Relaxed point defects in Ba3SnP3 (P21/c)

Each is one defect in a periodic cell, named by the atoms that it adds and removes. Nearby atoms may have rearranged, and its site needn't be the most stable one. Unless it was free, the lattice is the bulk crystal's, which may come from another functional.

One Ba vacancy (Ba23P24Sn8, charge -2), relaxed in r2SCAN+rVV10:
55
Lattice="5.2814 0 7.864 0 12.6974 0 -12.356 0 7.869" pbc="T T T"
Ba -0.004 2.025 0.025
Ba -3.074 0.861 2.316
Sn 1.667 12.671 2.835
P 0.906 10.273 2.979
P -0.061 1.735 3.357
P -4.443 6.739 3.376
Ba -1.541 8.324 3.716
Ba -1.808 4.271 4.028
P -3.448 11.004 4.448
P 0.963 5.876 4.721
P -4.458 2.492 4.898
Sn -5.192 0.063 4.998
Ba 2.497 8.776 5.196
Ba -6.297 8.946 5.373
Ba -0.417 11.833 5.51
Ba -4.865 5.486 6.312
Ba -7.866 2.645 6.412
Ba 1.051 2.689 6.373
Ba 4.185 5.542 6.514
P -9.544 8.896 6.733
Sn -0.168 6.412 6.842
Sn -9.038 6.453 6.882
P -0.915 8.827 6.854
P -6.271 12.3 7.194
P 2.641 12.304 7.235
P -10.553 4.498 7.292
P -1.909 4.66 7.389
Ba -3.528 10.589 7.774
Ba -3.611 2.064 7.935
P 3.358 8.09 8.312
P -5.245 8.005 8.395
P -9.663 0.266 8.457
P -0.787 0.46 8.477
P -6.256 3.886 8.806
P 2.568 3.882 8.857
Sn -7.018 6.295 9.007
Sn 1.749 6.277 8.978
Ba 0.774 10.084 9.229
Ba -8.27 9.859 9.384
Ba -2.191 7.213 9.523
Ba -6.807 0.914 10.146
Ba -0.79 3.727 10.376
Ba -9.748 4.251 10.433
Sn -1.827 12.637 10.679
P -2.493 10.196 10.755
P -3.629 1.637 11.216
P -7.766 6.718 11.374
Ba -5.22 8.542 11.658
Ba -5.353 4.278 11.846
P -7.022 11.058 12.287
P -2.571 5.935 12.553
P -8.12 2.583 12.726
Sn -8.757 0.112 12.874
Ba -3.964 11.825 13.366
Ba -6.995 10.364 15.668

One Ba vacancy (Ba23P24Sn8, charge -3, atomic moments summing to 0.5 μB), relaxed in r2SCAN+rVV10:
55
Lattice="5.2814 0 7.864 0 12.6974 0 -12.356 0 7.869" pbc="T T T"
Ba -0.008 2.018 0.028
Ba -3.111 0.877 2.308
Sn 1.665 12.666 2.832
P 0.95 10.248 2.974
P -0.092 1.714 3.349
P -4.421 6.73 3.392
Ba -1.533 8.328 3.715
Ba -1.844 4.271 4.023
P -3.438 11.017 4.448
P 0.924 5.883 4.695
P -4.492 2.503 4.898
Sn -5.2 0.062 4.998
Ba 2.538 8.74 5.194
Ba -6.331 8.871 5.369
Ba -0.388 11.815 5.508
Ba 1.059 2.706 6.35
Ba -4.929 5.482 6.32
Ba -7.871 2.664 6.429
Ba 4.238 5.541 6.584
P -9.528 8.891 6.732
Sn -8.957 6.426 6.804
Sn -0.182 6.418 6.83
P -0.903 8.841 6.843
P -6.264 12.303 7.205
P 2.641 12.306 7.244
P -10.524 4.487 7.304
P -1.933 4.672 7.36
Ba -3.536 10.579 7.764
Ba -3.627 2.073 7.937
P 3.338 8.105 8.331
P -5.258 8.011 8.392
P -9.669 0.256 8.45
P -0.789 0.467 8.463
P -6.262 3.89 8.827
P 2.549 3.883 8.858
Sn 1.734 6.28 8.976
Sn -7.053 6.321 9.087
Ba 0.769 10.082 9.236
Ba -8.235 9.848 9.378
Ba -2.224 7.226 9.478
Ba -6.823 0.937 10.146
Ba -0.847 3.757 10.384
Ba -9.689 4.332 10.444
P -2.464 10.197 10.744
Sn -1.827 12.639 10.667
P -3.631 1.621 11.217
P -7.681 6.736 11.544
Ba -5.186 8.544 11.667
Ba -5.36 4.262 11.863
P -6.998 11.08 12.303
P -2.625 5.888 12.375
P -8.155 2.587 12.736
Sn -8.756 0.107 12.88
Ba -3.938 11.812 13.37
Ba -6.97 10.35 15.65

One Sn vacancy (Ba24P24Sn7, charge -2), loosely relaxed in r2SCAN+rVV10:
55
Lattice="5.2814 0 7.864 0 12.6974 0 -12.356 0 7.869" pbc="T T T"
Ba -3.11 0.925 2.4
Sn 1.618 12.599 2.84
P 0.934 10.151 2.947
P -4.469 6.76 3.313
P -0.076 1.707 3.377
Ba -1.779 4.301 4.102
Ba -1.702 8.418 4.067
P 0.967 5.778 4.467
P -3.42 11.075 4.523
P -4.578 2.481 4.917
Sn -5.245 0.045 5.049
Ba -6.3 8.904 5.37
Ba 2.094 8.613 5.5
Ba -0.311 11.967 5.662
Ba 4.006 5.498 6.167
Ba -4.809 5.389 6.323
Ba -7.871 2.58 6.432
Ba 0.792 3.046 6.446
Sn -8.893 6.411 6.72
P -9.645 8.819 6.853
P -0.72 9.087 6.942
P -6.33 12.217 7.226
P -10.624 4.653 7.27
P 2.654 12.446 7.3
P -1.921 4.565 7.401
Ba -3.47 10.618 7.806
Ba -3.569 2.02 7.927
Ba 5.234 2.07 7.885
P -5.168 7.977 8.347
P 3.555 8.036 8.385
P -9.681 0.338 8.503
P -0.731 0.529 8.613
P -6.286 3.82 8.804
P 2.635 3.949 8.826
Sn -6.967 6.257 8.889
Sn 1.975 6.294 9.092
Ba -2.004 7.184 9.082
Ba 0.794 10.145 9.35
Ba -8.14 10.001 9.38
Ba -11.045 7.139 9.49
Ba -6.656 0.855 10.189
Ba -9.676 3.729 10.398
Ba -0.903 3.77 10.368
Sn -1.856 12.618 10.733
P -2.541 10.182 10.803
P -7.983 6.8 11.081
P -3.639 1.643 11.271
Ba -5.187 8.422 11.648
Ba -5.29 4.275 11.772
P -2.573 5.984 12.349
P -7.003 11.056 12.324
P -7.958 2.511 12.727
Sn -8.771 0.095 12.89
Ba -3.962 11.788 13.387
Ba -7.061 10.557 15.596

One Sn vacancy (Ba24P24Sn7, charge -4), relaxed in r2SCAN+rVV10:
55
Lattice="5.2814 0 7.864 0 12.6974 0 -12.356 0 7.869" pbc="T T T"
Ba -3.107 0.989 2.351
Sn 1.659 12.603 2.854
P 1.047 10.149 2.984
P -0.041 1.695 3.392
P -4.392 6.746 3.388
Ba -1.864 4.437 3.983
Ba -1.721 8.434 3.964
P 0.949 5.77 4.415
P -3.434 11.105 4.495
P -4.61 2.489 4.899
Sn -5.253 0.055 5.028
Ba -6.225 8.811 5.296
Ba 1.984 8.525 5.634
Ba -0.296 12.006 5.66
Ba -4.805 5.398 6.327
Ba 3.994 5.503 6.275
Ba -7.876 2.592 6.422
Ba 0.732 3.195 6.459
Sn -8.88 6.398 6.741
P -9.587 8.817 6.869
P -0.808 9.182 6.886
P -6.306 12.258 7.234
P -10.62 4.648 7.298
P 2.68 12.377 7.306
P -2.018 4.529 7.387
Ba -3.48 10.617 7.794
Ba -3.603 2.004 7.927
Ba 5.186 2.058 7.916
P -5.149 7.968 8.36
P -9.64 0.356 8.515
P 3.612 7.998 8.463
P -0.75 0.532 8.611
P -6.313 3.804 8.818
P 2.656 3.891 8.837
Sn 1.633 6.305 8.812
Sn -6.95 6.251 8.919
Ba -1.863 7.173 9.014
Ba 0.796 10.131 9.322
Ba -8.121 9.988 9.44
Ba -11.038 7.154 9.494
Ba -6.676 0.858 10.196
Ba -9.692 3.73 10.43
Ba -0.878 3.838 10.361
Sn -1.868 12.623 10.73
P -2.505 10.164 10.793
P -7.927 6.78 11.133
P -3.659 1.637 11.269
Ba -5.126 8.399 11.651
Ba -5.334 4.263 11.794
P -6.916 11.071 12.344
P -2.615 5.961 12.351
P -7.942 2.508 12.745
Sn -8.739 0.077 12.902
Ba -3.904 11.761 13.417
Ba -7.063 10.487 15.619

One Sn vacancy (Ba24P24Sn7, charge -1, atomic moments summing to 0.5 μB), relaxed in r2SCAN+rVV10:
55
Lattice="5.2814 0 7.864 0 12.6974 0 -12.356 0 7.869" pbc="T T T"
Ba -3.103 0.897 2.398
Sn 1.622 12.596 2.844
P 0.922 10.157 2.935
P -4.499 6.751 3.295
P -0.072 1.709 3.374
Ba -1.792 4.255 4.079
Ba -1.721 8.445 4.059
P 1.025 5.824 4.542
P -3.444 11.063 4.521
P -4.551 2.49 4.905
Sn -5.246 0.058 5.041
Ba -6.298 8.935 5.365
Ba 2.173 8.757 5.507
Ba -0.363 11.943 5.647
Ba 4.025 5.485 6.212
Ba -4.823 5.405 6.322
Ba -7.853 2.585 6.43
Ba 0.882 2.87 6.461
Sn -8.902 6.411 6.717
P -9.658 8.819 6.864
P -0.723 9.057 6.925
P -6.312 12.249 7.227
P -10.625 4.649 7.277
P -1.813 4.576 7.288
P 2.62 12.433 7.28
Ba -3.475 10.605 7.816
Ba -3.556 2.056 7.918
Ba 5.235 2.061 7.876
P -5.227 7.973 8.389
P 3.559 8.047 8.398
P -9.669 0.359 8.512
P -0.744 0.525 8.604
P -6.283 3.829 8.824
P 2.623 3.946 8.827
Sn -7.021 6.246 8.917
Sn 2.007 6.295 9.116
Ba -2.01 7.178 9.074
Ba 0.767 10.14 9.339
Ba -11.054 7.175 9.434
Ba -8.126 10.031 9.364
Ba -6.628 0.846 10.199
Ba -9.664 3.663 10.355
Ba -0.883 3.75 10.355
Sn -1.865 12.615 10.728
P -2.573 10.185 10.815
P -8.078 6.785 11.122
P -3.626 1.657 11.268
Ba -5.217 8.417 11.659
Ba -5.28 4.269 11.793
P -7.015 11.042 12.335
P -2.551 5.983 12.369
P -7.978 2.511 12.729
Sn -8.771 0.091 12.885
Ba -3.973 11.803 13.388
Ba -7.061 10.592 15.603

One Sn vacancy (Ba24P24Sn7, charge -3, atomic moments summing to 0.5 μB), relaxed in r2SCAN+rVV10:
55
Lattice="5.2814 0 7.864 0 12.6974 0 -12.356 0 7.869" pbc="T T T"
Ba -3.11 0.956 2.375
Sn 1.639 12.607 2.848
P 0.991 10.156 2.961
P -0.063 1.703 3.388
P -4.416 6.753 3.365
Ba -1.819 4.383 4.027
Ba -1.708 8.417 4.005
P 0.962 5.775 4.451
P -3.423 11.087 4.512
P -4.584 2.483 4.916
Sn -5.245 0.048 5.04
Ba -6.264 8.856 5.33
Ba 2.047 8.575 5.559
Ba -0.306 11.976 5.655
Ba 4.005 5.503 6.223
Ba -4.798 5.393 6.326
Ba -7.867 2.586 6.423
Ba 0.77 3.099 6.446
Sn -8.888 6.405 6.732
P -9.624 8.817 6.863
P -0.761 9.124 6.918
P -6.313 12.235 7.231
P -10.62 4.649 7.285
P 2.66 12.415 7.3
P -1.952 4.554 7.395
Ba -3.469 10.616 7.806
Ba -3.573 2.017 7.931
Ba 5.207 2.068 7.902
P -5.159 7.975 8.352
P 3.581 8.012 8.431
P -9.66 0.353 8.511
P -0.738 0.526 8.608
P -6.292 3.812 8.81
P 2.638 3.922 8.833
Sn -6.955 6.253 8.902
Sn 1.743 6.305 8.911
Ba -1.95 7.185 9.068
Ba 0.8 10.134 9.339
Ba -8.133 9.997 9.409
Ba -11.045 7.141 9.492
Ba -6.665 0.857 10.191
Ba -9.681 3.738 10.415
Ba -0.877 3.8 10.37
Sn -1.86 12.619 10.73
P -2.529 10.176 10.806
P -7.958 6.789 11.102
P -3.646 1.639 11.271
Ba -5.163 8.412 11.649
Ba -5.31 4.266 11.786
P -6.963 11.063 12.333
P -2.599 5.975 12.351
P -7.951 2.512 12.737
Sn -8.755 0.088 12.896
Ba -3.937 11.776 13.405
Ba -7.078 10.519 15.606

One P vacancy (Ba24P23Sn8, charge +1), loosely relaxed in r2SCAN+rVV10:
55
Lattice="5.2814 0 7.864 0 12.6974 0 -12.356 0 7.869" pbc="T T T"
Ba -3.096 0.831 2.38
P 0.964 10.242 2.893
P 0.034 1.656 3.32
P -4.501 6.757 3.291
Ba -1.765 8.457 3.865
Ba -1.748 4.218 3.99
P -3.54 11.033 4.532
P 0.95 5.961 4.58
P -4.5 2.491 4.943
Sn -5.289 0.076 5.076
Ba 2.495 8.958 5.324
Ba -6.287 8.931 5.364
Ba -0.388 11.851 5.405
Ba -7.698 2.77 6.295
Ba -4.786 5.509 6.3
Ba 3.96 5.499 6.284
Ba 0.968 2.595 6.429
Sn -8.909 6.4 6.816
Sn -0.1 6.433 6.783
P -9.647 8.835 6.915
P -0.864 8.842 6.891
P 2.536 12.305 7.177
P -1.817 4.66 7.332
P -6.416 12.306 7.293
P -10.635 4.605 7.365
Ba 5.203 10.526 7.762
Ba -3.525 10.63 7.809
Ba -3.529 2.103 7.949
Ba 5.152 2.088 7.929
P -5.244 8.012 8.416
P 3.549 8.011 8.391
P -0.781 0.394 8.522
P 2.57 3.841 8.837
P -6.246 3.836 8.87
Sn -6.977 6.247 8.962
Sn 1.817 6.264 8.951
Ba 0.749 10.086 9.266
Ba -11.069 7.233 9.449
Ba -7.996 9.941 9.38
Ba -2.223 7.214 9.464
Ba -6.548 0.885 10.293
Ba -0.74 3.757 10.347
Sn -10.546 12.654 10.394
Ba -9.621 3.839 10.459
Sn -1.855 12.626 10.71
P -2.634 10.211 10.843
P -8.043 6.804 11.151
P -3.594 1.679 11.275
Ba -5.27 8.409 11.771
Ba -5.327 4.268 11.889
P -6.988 11.036 12.374
P -2.546 5.924 12.481
Sn -8.808 0.069 12.795
P -8.011 2.497 12.781
Ba -3.959 11.797 13.356

One P vacancy (Ba24P23Sn8, charge -1), relaxed in r2SCAN+rVV10:
55
Lattice="5.2814 0 7.864 0 12.6974 0 -12.356 0 7.869" pbc="T T T"
Ba -2.969 0.841 2.481
P 1.131 10.274 2.849
P 0.145 1.663 3.251
P -4.474 6.775 3.312
Ba -1.718 8.484 3.826
Ba -1.694 4.178 3.988
P 0.922 6.015 4.55
P -3.511 11.054 4.569
Sn 3.27 0.017 4.922
P -4.513 2.508 4.979
Sn -5.288 0.087 5.078
Ba -6.312 8.98 5.417
Ba 2.561 8.96 5.353
Ba -0.188 11.832 5.354
Ba -7.72 2.76 6.299
Ba 3.915 5.403 6.279
Ba -4.784 5.528 6.301
Ba 1.018 2.405 6.483
Sn -8.907 6.39 6.786
Sn -0.094 6.443 6.781
P -9.569 8.836 6.887
P -0.831 8.87 6.874
P -10.643 4.607 7.336
P -1.812 4.668 7.336
P -6.424 12.307 7.292
P 2.639 12.235 7.513
Ba 5.082 2.01 7.846
Ba 5.183 10.494 7.755
Ba -3.479 10.665 7.81
Ba -3.572 2.125 7.984
P 3.601 7.923 8.387
P -5.223 8.013 8.437
P -0.875 0.377 8.499
P -6.264 3.842 8.858
P 2.469 3.813 8.866
Sn -6.993 6.266 8.964
Sn 1.817 6.257 8.964
Ba 0.784 10.172 9.262
Ba -10.985 7.252 9.441
Ba -8.073 10.097 9.382
Ba -2.175 7.261 9.494
Sn -10.521 0.007 9.922
Ba -6.642 0.894 10.338
Ba -0.702 3.736 10.337
Ba -9.679 3.759 10.449
Sn -1.882 12.627 10.732
P -2.671 10.225 10.879
P -8.032 6.766 11.18
P -3.622 1.68 11.294
Ba -5.337 8.474 11.763
Ba -5.371 4.29 11.877
P -7.085 11.049 12.384
P -2.515 5.886 12.476
P -8.065 2.473 12.765
Ba -4.084 11.85 13.409

One P vacancy (Ba24P23Sn8, charge -3), relaxed in r2SCAN+rVV10:
55
Lattice="5.2814 0 7.864 0 12.6974 0 -12.356 0 7.869" pbc="T T T"
Ba -3.032 0.851 2.483
P 1.206 10.261 2.843
P 0.109 1.663 3.288
P -4.545 6.822 3.278
Ba -1.723 8.401 3.824
Ba -1.703 4.175 3.985
P -3.352 10.958 4.341
P 0.974 5.957 4.567
Sn 3.253 0.006 4.91
P -4.534 2.631 4.942
Sn -5.08 0.072 5.299
Ba -0.23 11.797 5.276
Ba 2.573 8.946 5.362
Ba -6.307 9.039 5.357
Ba -7.689 2.704 6.33
Ba 3.92 5.383 6.299
Ba -4.802 5.531 6.267
Ba 0.992 2.36 6.5
Sn -8.912 6.387 6.79
Sn -0.085 6.438 6.774
P -9.591 8.824 6.879
P -0.82 8.865 6.86
P -1.835 4.698 7.329
P -10.64 4.593 7.357
P -6.746 12.363 7.433
P 2.644 12.244 7.489
Ba -3.47 10.745 7.748
Ba 5.174 10.496 7.79
Ba 5.055 2.004 7.876
Ba -3.602 2.087 7.948
P 3.633 7.887 8.396
P -5.227 8.057 8.401
P -0.901 0.417 8.501
P 2.448 3.805 8.864
P -6.23 3.868 8.86
Sn -6.973 6.28 8.966
Sn 1.798 6.256 8.965
Ba 0.769 10.217 9.247
Ba -8.024 10.07 9.359
Ba -10.946 7.263 9.469
Ba -2.193 7.286 9.456
Sn -10.539 0.019 9.864
Ba -0.767 3.709 10.331
Ba -6.65 0.891 10.373
Ba -9.695 3.734 10.475
P -2.664 10.265 10.827
Sn -1.73 12.652 10.848
P -8 6.729 11.203
P -3.58 1.675 11.296
Ba -5.309 8.485 11.75
Ba -5.365 4.253 11.899
P -7.098 11.015 12.413
P -2.55 5.94 12.455
P -8.075 2.473 12.799
Ba -4.095 11.859 13.408

One interstitial Ba atom (Ba25P24Sn8, charge +2), loosely relaxed in r2SCAN+rVV10:
57
Lattice="5.2814 0 7.864 0 12.6974 0 -12.356 0 7.869" pbc="T T T"
Ba -3.104 0.936 2.27
Sn 1.614 12.695 2.773
P 0.877 10.266 2.898
P -0.086 1.754 3.334
P -4.514 6.786 3.296
Ba -1.765 8.468 3.793
Ba -1.854 4.317 3.987
P -3.478 11.113 4.354
P 0.901 5.981 4.537
P -4.525 2.563 4.905
Sn -5.187 0.142 5.028
Ba -6.324 8.881 5.403
Ba 2.42 8.979 5.352
Ba -0.414 11.939 5.446
Ba -7.831 2.753 6.248
Ba 3.856 5.528 6.23
Ba -4.85 5.542 6.307
Ba 0.922 2.687 6.403
Sn -8.901 6.438 6.784
Sn -0.12 6.432 6.754
P -0.75 8.865 6.786
P -9.648 8.863 6.887
P 2.486 12.361 7.134
P -10.72 4.764 7.245
P -1.884 4.73 7.323
P -6.135 12.376 7.287
Ba -3.227 10.504 7.419
Ba 5.175 2.182 7.845
Ba -3.6 2.136 7.944
P 3.498 8.104 8.336
P -9.81 0.439 8.382
P -0.829 0.439 8.493
P -5.24 8.193 8.526
P 2.513 3.922 8.825
P -6.3 3.975 8.786
Sn 1.797 6.34 8.936
Sn -7.007 6.398 8.952
Ba -11.202 7.262 9.345
Ba 0.767 10.107 9.251
Ba -2.227 7.247 9.469
Ba -8.391 10.027 9.483
Ba -7.182 1.246 10.012
Ba -5.026 11.329 10.069
Ba -0.723 3.826 10.292
Ba -9.839 3.957 10.38
Sn -1.807 12.659 10.728
P -2.383 10.158 10.771
P -8.225 6.853 11.069
P -3.847 1.424 11.196
Ba -5.376 4.156 11.822
Ba -5.404 8.159 11.92
P -2.625 5.871 12.425
P -7.014 11.048 12.357
P -8.195 2.612 12.73
Sn -8.784 0.133 12.833
Ba -3.774 11.788 13.58
Ba -7.12 10.7 15.611

One interstitial Ba atom (Ba25P24Sn8, charge +1, atomic moments summing to 0.4 μB), relaxed in r2SCAN+rVV10:
57
Lattice="5.2814 0 7.864 0 12.6974 0 -12.356 0 7.869" pbc="T T T"
Ba -3.106 0.958 2.287
Sn 1.639 12.696 2.773
P 0.884 10.26 2.89
P -0.082 1.755 3.329
P -4.517 6.803 3.299
Ba -1.771 8.486 3.808
Ba -1.86 4.319 3.993
P -3.464 11.139 4.355
P 0.902 5.966 4.542
P -4.542 2.584 4.904
Sn -5.216 0.153 5.002
Ba 2.43 8.981 5.344
Ba -6.294 8.924 5.438
Ba -0.38 11.938 5.445
Ba 3.842 5.523 6.23
Ba -7.83 2.728 6.273
Ba -4.889 5.546 6.312
Ba 0.937 2.685 6.395
Sn -8.892 6.43 6.791
Sn -0.126 6.438 6.756
P -0.716 8.888 6.782
P -9.664 8.849 6.9
P -10.734 4.764 7.232
P -6.179 12.354 7.245
P 2.495 12.363 7.168
P -1.908 4.743 7.318
Ba -3.183 10.565 7.43
Ba -3.644 2.096 7.941
Ba 5.176 2.182 7.855
P 3.498 8.107 8.339
P -9.789 0.471 8.379
P -0.811 0.483 8.479
P -5.235 8.248 8.548
P -6.328 3.94 8.806
P 2.504 3.932 8.83
Sn 1.788 6.352 8.94
Sn -6.981 6.394 8.961
Ba 0.776 10.136 9.254
Ba -11.205 7.244 9.353
Ba -2.24 7.284 9.462
Ba -8.366 10.017 9.464
Ba -5.029 11.19 10.002
Ba -7.131 1.183 10.063
Ba -0.733 3.834 10.276
Ba -9.802 3.923 10.344
Sn -1.837 12.674 10.689
P -2.33 10.168 10.788
P -8.244 6.836 11.063
P -3.871 1.412 11.201
Ba -5.372 4.139 11.829
Ba -5.429 8.124 11.939
P -7.023 11.031 12.324
P -2.633 5.877 12.413
P -8.199 2.628 12.746
Sn -8.764 0.134 12.869
Ba -3.836 11.784 13.539
Ba -7.111 10.693 15.611

One interstitial Sn atom (Ba24P24Sn9, charge +2), loosely relaxed in r2SCAN+rVV10:
57
Lattice="5.2814 0 7.864 0 12.6974 0 -12.356 0 7.869" pbc="T T T"
Ba -0.052 2.1 0.104
Sn -1.376 11.624 2.714
Sn 1.789 12.69 2.886
P 0.854 10.261 3.037
P -4.514 6.812 3.279
P -0.387 1.286 3.453
Ba -1.859 4.216 3.989
Ba -1.709 8.257 4.019
P 0.952 5.87 4.56
P -3.208 11.118 4.599
P -4.573 2.622 4.921
Sn -5.114 0.161 5.003
Ba 2.575 8.892 5.345
Ba -6.291 8.989 5.394
Ba -0.079 11.786 5.9
Ba 1.025 2.78 6.292
Ba -4.862 5.548 6.294
Ba 4.053 5.536 6.294
Ba -7.809 2.639 6.465
Sn -0.028 6.416 6.806
Sn -8.892 6.466 6.804
P -9.643 8.883 6.916
P -0.703 8.851 6.944
P -6.218 12.291 7.154
P -10.621 4.701 7.338
P -1.834 4.743 7.315
P 2.727 12.468 7.285
Ba -3.419 10.687 7.842
Ba -3.579 2.18 7.911
P -5.197 8.105 8.395
P 3.589 8.104 8.441
P -0.965 0.447 8.474
P -9.609 0.464 8.533
P 2.629 3.941 8.782
P -6.236 3.939 8.878
Sn 1.868 6.332 8.961
Sn -6.937 6.374 8.96
Ba -7.908 10.099 9.22
Ba -11.058 7.235 9.438
Ba -2.207 7.314 9.431
Ba 0.853 10.044 9.449
Ba 1.697 1.208 9.967
Ba -6.575 0.916 10.209
Ba -9.389 3.921 10.278
Ba -0.956 3.927 10.445
Sn -1.829 12.661 10.738
P -2.566 10.262 10.866
P -8.027 6.889 11.142
P -3.55 1.719 11.3
Ba -5.237 8.478 11.747
Ba -5.266 4.306 11.893
P -7.064 11.071 12.285
P -2.573 6.039 12.452
P -8.003 2.584 12.755
Sn -8.705 0.177 12.919
Ba -4.003 11.887 13.392
Ba -7.008 10.583 15.547

One interstitial Sn atom (Ba24P24Sn9, charge +4), relaxed in r2SCAN+rVV10:
57
Lattice="5.2814 0 7.864 0 12.6974 0 -12.356 0 7.869" pbc="T T T"
Ba 0.452 6.42 1.415
Ba -3.047 0.94 2.298
Sn 1.709 12.63 2.803
P 0.707 10.187 2.919
P 0.01 1.696 3.346
P -4.488 6.686 3.302
Ba -1.818 8.396 3.892
Ba -1.847 4.2 4.085
P -3.418 11.042 4.391
P 0.932 5.934 4.578
Sn -5.128 0.116 4.933
P -4.447 2.517 4.878
Ba -6.122 9.023 5.225
Ba 2.354 9.019 5.405
Ba -0.431 11.937 5.51
Ba 3.87 5.465 6.017
Ba -4.883 5.462 6.293
Ba -7.756 2.55 6.49
Ba 1.04 2.712 6.495
Sn -0.16 6.389 6.746
Sn -8.929 6.345 6.857
P -0.834 8.814 6.88
P -6.092 12.408 7.146
P -10.622 4.519 7.157
P 2.468 12.339 7.197
P -9.877 8.729 7.261
P -1.85 4.646 7.377
Ba -3.303 10.657 7.722
Ba 5.148 10.613 7.78
Ba -3.59 2.096 7.94
P 3.365 8.126 8.299
P -5.151 7.939 8.394
P -9.503 0.366 8.549
P -0.838 0.405 8.525
P 2.943 4.019 8.781
P -6.34 3.935 8.941
Sn 1.798 6.259 8.931
Sn -7.018 6.351 8.943
Ba 0.791 10.133 9.229
Ba -6.923 10.398 9.165
Ba -2.169 7.238 9.458
Sn -9.681 9.038 9.765
Ba -6.606 1.009 10.321
Ba -9.6 3.663 10.263
Ba -0.861 3.727 10.424
Sn -1.895 12.586 10.709
P -8.603 6.947 10.867
P -2.796 10.221 10.868
P -3.55 1.675 11.339
Ba -5.119 4.219 11.842
Ba -5.254 8.357 11.905
P -7.028 11.015 12.377
P -2.622 6.17 12.463
P -8.083 2.492 12.737
Sn -8.774 0.061 12.907
Ba -3.986 11.828 13.46
Ba -7.052 1.994 15.701

One interstitial Sn atom (Ba24P24Sn9, charge -2), loosely relaxed in r2SCAN+rVV10:
57
Lattice="5.2814 0 7.864 0 12.6974 0 -12.356 0 7.869" pbc="T T T"
Ba -0.15 2.242 0.297
Ba -3.094 0.81 2.401
Sn 1.581 12.608 2.943
P 0.84 10.17 3.016
P -4.512 6.757 3.335
P -0.195 1.631 3.571
Ba -1.739 8.396 3.908
Ba -1.763 4.25 4.026
P -3.473 10.953 4.491
P 0.983 5.942 4.592
P -4.472 2.477 4.91
Sn -5.168 0.043 5.104
Ba -6.183 8.813 5.264
Ba 2.608 9.011 5.373
Ba -0.43 11.734 5.581
Ba -4.846 5.386 6.311
Ba 3.882 5.456 6.303
Ba 1.045 2.496 6.447
Ba -7.764 2.697 6.428
Sn -0.077 6.405 6.789
Sn -8.862 6.4 6.898
P -9.599 8.8 6.949
P -0.872 8.795 6.929
P -1.825 4.648 7.314
P 2.617 12.178 7.329
P -6.205 12.393 7.375
P -10.737 4.82 7.473
Ba -12.029 10.87 7.728
Ba -3.499 10.571 7.784
Ba -3.518 2.034 7.923
P -5.177 7.977 8.374
P 3.558 8.023 8.413
P -0.732 0.359 8.482
Sn -9.076 0.459 8.654
P 2.445 3.867 8.906
P -6.113 3.826 8.999
Sn -6.872 6.203 9.041
Sn 1.814 6.298 8.984
Ba 0.818 10.047 9.253
Ba -7.863 9.826 9.354
Ba -2.216 7.149 9.451
Ba -11.093 7.306 9.503
Ba -0.715 3.736 10.335
Ba -9.421 3.765 10.357
Ba -6.268 0.791 10.695
P -2.458 10.11 10.696
Sn -1.748 12.591 10.682
P -3.291 1.795 11.144
P -7.976 6.737 11.21
Ba -5.218 8.363 11.81
Ba -5.296 4.07 12.141
P -7.111 10.871 12.323
P -2.6 5.908 12.502
P -8.187 2.486 12.913
Sn -8.809 0.016 12.956
Ba -3.47 11.516 13.396
P -5.131 0.953 14.41

One interstitial Sn atom (Ba24P24Sn9, charge -4), loosely relaxed in r2SCAN+rVV10:
57
Lattice="5.2814 0 7.864 0 12.6974 0 -12.356 0 7.869" pbc="T T T"
Ba -3.138 0.819 2.307
P 0.825 10.186 2.684
Sn 1.562 12.559 2.69
P -0.135 1.611 3.356
P -4.291 6.672 3.75
Ba -1.711 8.387 3.791
Ba -1.865 4.237 3.959
P 0.732 6.017 3.982
P -3.475 11 4.466
P -4.484 2.437 4.905
Sn -5.211 0.036 5.026
Ba -6.222 8.755 5.338
Ba 2.342 9.01 5.338
Ba -0.454 11.726 5.416
Ba 3.315 5.267 6.272
Ba -7.884 2.715 6.391
Ba -4.674 5.32 6.419
Ba 0.831 2.491 6.515
Sn 0.042 6.314 6.485
Sn -8.798 6.373 6.673
P -9.413 8.845 6.758
P -0.768 8.782 6.816
P 2.589 12.219 7.134
P -6.239 12.28 7.245
P -10.512 4.534 7.289
P -1.717 4.556 7.309
Ba -3.459 10.562 7.744
Ba 5.145 2.051 7.807
Ba -3.541 2.068 7.937
P -5.001 7.95 8.232
P -0.812 0.336 8.405
P -9.666 0.46 8.424
P 3.154 8.036 8.458
P -6.203 3.84 8.825
Ba -11.45 7.155 8.823
P 2.365 3.761 8.935
Sn -6.858 6.318 8.854
Sn 1.466 6.261 9.149
Ba 0.754 10.069 9.249
Ba -2.033 7.158 9.349
Ba -8.231 10.097 9.362
Ba -6.579 1.015 10.163
Ba -9.878 3.551 10.29
Ba -0.797 3.84 10.449
P -2.381 10.162 10.744
Sn -1.804 12.621 10.663
Sn -8.666 6.794 10.975
P -3.545 1.651 11.227
Ba -5.077 8.534 11.493
Ba -5.754 4.58 11.965
P -2.763 5.881 12.217
P -6.853 11.247 12.193
Sn -8.81 0.058 12.737
P -8.189 2.508 12.725
P -7.297 7.374 13.089
Ba -3.832 11.797 13.377
Ba -7.13 10.294 15.272
